Relaxed structures: ZnSe0.5Te0.5/ZnSe on GaAs(001)

Each layer is strained to the substrate's lattice, and an alloy is one quasirandom cell.

Bulk ZnSe0.5Te0.5, strained in its (001) plane (ZnSe0.5Te0.5), relaxed in r2SCAN+rVV10:
{"group": "C2", "cell": {"a": 11.302, "b": 11.302, "c": 12.208, "beta": 90.0}, "sites": [["Se", "4c", 0.1195, 0.1258, 0.6298], ["Se", "4c", 0.1212, 0.1249, 0.121], ["Se", "4c", 0.1249, 0.8802, 0.8795], ["Se", "4c", 0.1262, 0.3695, 0.8804], ["Te", "4c", 0.1252, 0.8783, 0.3717], ["Te", "4c", 0.1253, 0.372, 0.3705], ["Te", "4c", 0.1278, 0.6249, 0.1211], ["Te", "4c", 0.13, 0.6243, 0.63], ["Zn", "2a", 0, 0.2484, 0], ["Zn", "2a", 0, 0.763, 0], ["Zn", "2b", 0, 0.2393, 0.5], ["Zn", "2b", 0, 0.7477, 0.5], ["Zn", "4c", 0.0049, 0.0055, 0.7582], ["Zn", "4c", 0.0078, 0.4922, 0.7599], ["Zn", "4c", 0.2383, 0.2496, 0.75], ["Zn", "4c", 0.2426, 0.0073, 0.5096], ["Zn", "4c", 0.2442, 0.995, 0.0083], ["Zn", "4c", 0.2499, 0.7512, 0.7681]]}

A superlattice of the two layers (38 Se, 10 Te and 48 Zn atoms), relaxed in r2SCAN:
96
Lattice="7.9917 0 0 0 7.9917 0 0 0 35.2418" pbc="T T T"
Zn 7.907 3.977 0.742
Zn 7.978 0.021 0.82
Zn 4.07 4.012 0.779
Zn 3.987 0.009 0.853
Se 1.972 0.033 2.273
Se 5.999 0.026 2.265
Te 1.976 3.991 2.307
Se 6.004 3.982 2.271
Zn 5.989 1.998 3.736
Zn 6.054 6.004 3.656
Zn 1.906 6.117 3.782
Zn 1.977 1.906 3.854
Se 4.019 1.948 5.223
Se 7.942 1.984 5.23
Se 7.938 6.052 5.226
Te 4.018 6.018 5.269
Zn 7.963 4.024 6.604
Zn 7.898 0.025 6.714
Zn 3.983 3.865 6.716
Zn 4.086 0.1 6.83
Te 1.962 0.032 8.317
Se 6.027 0.058 8.3
Te 1.945 3.956 8.3
Te 6.009 3.98 8.312
Zn 5.992 6.122 9.783
Zn 6.074 1.914 9.898
Zn 2.012 5.98 9.897
Zn 1.87 2 10.01
Te 4.01 1.979 11.484
Se 7.934 1.958 11.49
Te 4.036 6.043 11.492
Te 7.959 6.027 11.474
Zn 7.891 3.9 12.957
Zn 7.969 0.089 13.079
Zn 4.13 4.008 13.078
Zn 3.97 0.022 13.192
Te 1.973 3.97 14.518
Se 1.941 0.047 14.565
Se 6.012 0.035 14.563
Se 6.047 3.963 14.567
Zn 6.088 6 15.943
Zn 1.869 6.08 16.008
Zn 1.997 1.935 16.129
Zn 6.004 1.991 16.051
Se 4.019 1.986 17.512
Se 7.976 1.984 17.522
Te 4 6.007 17.481
Se 7.961 6.008 17.522
Zn 0.002 3.99 18.94
Zn 7.975 0.005 18.965
Zn 4.022 0.081 19.033
Zn 3.999 3.916 19.012
Se 1.986 0.009 20.4
Se 6.017 0.012 20.438
Se 1.984 3.974 20.4
Se 6.016 3.974 20.405
Zn 1.987 1.989 21.841
Zn 2.011 5.988 21.809
Zn 6.007 5.977 21.82
Zn 6.023 2.003 21.861
Se 4.001 1.989 23.248
Se 0.016 5.983 23.241
Se 4.007 5.982 23.238
Se 0.015 1.991 23.284
Zn 0.018 4.001 24.68
Zn 4.01 3.988 24.668
Zn 0.018 7.968 24.678
Zn 4.013 7.978 24.667
Se 2.016 3.988 26.094
Se 6.007 3.987 26.094
Se 2.017 7.977 26.096
Se 6.008 7.977 26.096
Zn 2.013 1.989 27.513
Zn 6.01 1.987 27.517
Zn 2.014 5.979 27.517
Zn 6.01 5.98 27.521
Se 0.017 1.992 28.938
Se 4.007 1.993 28.936
Se 0.017 5.98 28.94
Se 4.007 5.979 28.936
Zn 3.99 7.98 30.344
Zn 0.009 3.986 30.37
Zn 4.002 3.989 30.366
Zn 0.022 7.983 30.354
Se 5.996 7.985 31.744
Se 2.007 3.993 31.795
Se 5.997 3.994 31.785
Se 2.008 7.985 31.787
Zn 2.012 1.993 33.211
Zn 5.977 1.972 33.172
Zn 2 5.99 33.22
Zn 5.992 6.013 33.183
Se 4.011 1.989 34.631
Se 7.973 1.979 34.589
Se 4.011 6.022 34.63
Se 7.974 6.013 34.622
